Relaxed crystal structures

Bi2Se3 (C2/m), relaxed in r2SCAN+D4:
{"group": "C2/m", "cell": {"a": 14.97, "b": 4.048, "c": 9.672, "beta": 94.05}, "sites": [["Bi", "4i", 0.021, 0, 0.2918], ["Bi", "4i", 0.2343, 0, 0.6959], ["Se", "4i", 0.1698, 0, 0.1434], ["Se", "4i", 0.3596, 0, 0.5046], ["Se", "4i", 0.4323, 0, 0.146]]}

Bi2Se3 (R-3m), relaxed in rev-vdW-DF2:
{"group": "R-3m", "cell": {"a": 4.172, "c": 28.959}, "sites": [["Bi", "6c", 0, 0, 0.4003], ["Se", "3a", 0, 0, 0], ["Se", "6c", 0, 0, 0.2119]]}

BiGaSe2 (R-3m), relaxed in r2SCAN+D4:
{"group": "R-3m", "cell": {"a": 4.187, "c": 20.423}, "sites": [["Ga", "3a", 0, 0, 0], ["Bi", "3b", 0, 0, 0.5], ["Se", "6c", 0, 0, 0.2509]]}

Bi2GeSe4 (R-3m), relaxed in r2SCAN+D4:
{"group": "R-3m", "cell": {"a": 4.108, "c": 39.388}, "sites": [["Ge", "3a", 0, 0, 0], ["Bi", "6c", 0, 0, 0.4236], ["Se", "6c", 0, 0, 0.1301], ["Se", "6c", 0, 0, 0.293]]}

Bi2HgSe4 (R-3m), relaxed in r2SCAN+D4:
{"group": "R-3m", "cell": {"a": 4.153, "c": 38.744}, "sites": [["Hg", "3a", 0, 0, 0], ["Bi", "6c", 0, 0, 0.4235], ["Se", "6c", 0, 0, 0.1299], ["Se", "6c", 0, 0, 0.2929]]}

Bi2Ge2Se5 (P-3m1), relaxed in r2SCAN+D4:
{"group": "P-3m1", "cell": {"a": 4.012, "c": 17.256}, "sites": [["Se", "1a", 0, 0, 0], ["Bi", "2d", "1/3", "2/3", 0.1154], ["Se", "2d", "2/3", "1/3", 0.2103], ["Ge", "2c", 0, 0, 0.3432], ["Se", "2d", "1/3", "2/3", 0.4152]]}

Bi2Ge2Se5 (P-3m1), relaxed in r2SCAN+rVV10:
{"group": "P-3m1", "cell": {"a": 3.963, "c": 17.634}, "sites": [["Se", "1a", 0, 0, 0], ["Bi", "2d", "1/3", "2/3", 0.1138], ["Se", "2d", "2/3", "1/3", 0.2069], ["Se", "2c", 0, 0, 0.3739], ["Ge", "2d", "1/3", "2/3", 0.4457]]}

Bi2GeSe4 (R-3m), relaxed in r2SCAN+D4:
{"group": "R-3m", "cell": {"a": 4.037, "c": 82.997}, "sites": [["Ge", "6c", 0, 0, 0.3212], ["Se", "6c", 0, 0, 0.027], ["Se", "6c", 0, 0, 0.3959], ["Bi", "6c", 0, 0, 0.2514], ["Se", "6c", 0, 0, 0.1058], ["Bi", "6c", 0, 0, 0.463], ["Se", "6c", 0, 0, 0.1844]]}

Bi2AsSe3 (P-3m1), relaxed in r2SCAN+D4:
{"group": "P-3m1", "cell": {"a": 4.074, "c": 23.264}, "sites": [["Se", "2d", "1/3", "2/3", 0.0628], ["Bi", "2c", 0, 0, 0.1309], ["Se", "2d", "2/3", "1/3", 0.2155], ["Bi", "2d", "1/3", "2/3", 0.2997], ["Se", "2c", 0, 0, 0.3682], ["As", "2d", "2/3", "1/3", 0.4739]]}

Li2Bi4Se7 (R-3m), relaxed in r2SCAN+rVV10:
{"group": "R-3m", "cell": {"a": 4.145, "c": 69.209}, "sites": [["Se", "3a", 0, 0, 0], ["Bi", "6c", 0, 0, 0.3056], ["Se", "6c", 0, 0, 0.3837], ["Li", "6c", 0, 0, 0.0841], ["Se", "6c", 0, 0, 0.2378], ["Bi", "6c", 0, 0, 0.4577], ["Se", "6c", 0, 0, 0.1467]]}

Li2Bi4Se7 (P-3m1), relaxed in r2SCAN+rVV10:
{"group": "P-3m1", "cell": {"a": 4.162, "c": 23.488}, "sites": [["Se", "1a", 0, 0, 0], ["Bi", "2d", "1/3", "2/3", 0.0815], ["Se", "2d", "2/3", "1/3", 0.1463], ["Li", "2d", "2/3", "1/3", 0.2604], ["Se", "2d", "1/3", "2/3", 0.2911], ["Bi", "2c", 0, 0, 0.3758], ["Se", "2d", "2/3", "1/3", 0.4414]]}

Ag2Bi4Se7 (P-3m1), relaxed in r2SCAN+D4:
{"group": "P-3m1", "cell": {"a": 4.204, "c": 23.816}, "sites": [["Se", "1a", 0, 0, 0], ["Bi", "2d", "1/3", "2/3", 0.0797], ["Se", "2d", "2/3", "1/3", 0.1438], ["Ag", "2d", "2/3", "1/3", 0.2544], ["Se", "2d", "1/3", "2/3", 0.2967], ["Bi", "2c", 0, 0, 0.3782], ["Se", "2d", "2/3", "1/3", 0.4414]]}

Ag2Bi4Se7 (R-3m), relaxed in r2SCAN+rVV10:
{"group": "R-3m", "cell": {"a": 4.181, "c": 67.827}, "sites": [["Se", "3a", 0, 0, 0], ["Bi", "6c", 0, 0, 0.3053], ["Se", "6c", 0, 0, 0.3849], ["Ag", "6c", 0, 0, 0.0789], ["Se", "6c", 0, 0, 0.2379], ["Bi", "6c", 0, 0, 0.4574], ["Se", "6c", 0, 0, 0.1464]]}

Ag2Bi4Se7 (R-3m), relaxed in r2SCAN+D4:
{"group": "R-3m", "cell": {"a": 4.182, "c": 68.797}, "sites": [["Se", "3a", 0, 0, 0], ["Bi", "6c", 0, 0, 0.361], ["Se", "6c", 0, 0, 0.2825], ["Ag", "6c", 0, 0, 0.0783], ["Se", "6c", 0, 0, 0.4278], ["Bi", "6c", 0, 0, 0.2106], ["Se", "6c", 0, 0, 0.1447]]}

Li2Bi4Se7 (R-3m), relaxed in r2SCAN+D4:
{"group": "R-3m", "cell": {"a": 4.147, "c": 70.138}, "sites": [["Se", "3a", 0, 0, 0], ["Bi", "6c", 0, 0, 0.3608], ["Se", "6c", 0, 0, 0.2836], ["Li", "6c", 0, 0, 0.0837], ["Se", "6c", 0, 0, 0.4281], ["Bi", "6c", 0, 0, 0.2101], ["Se", "6c", 0, 0, 0.1452]]}
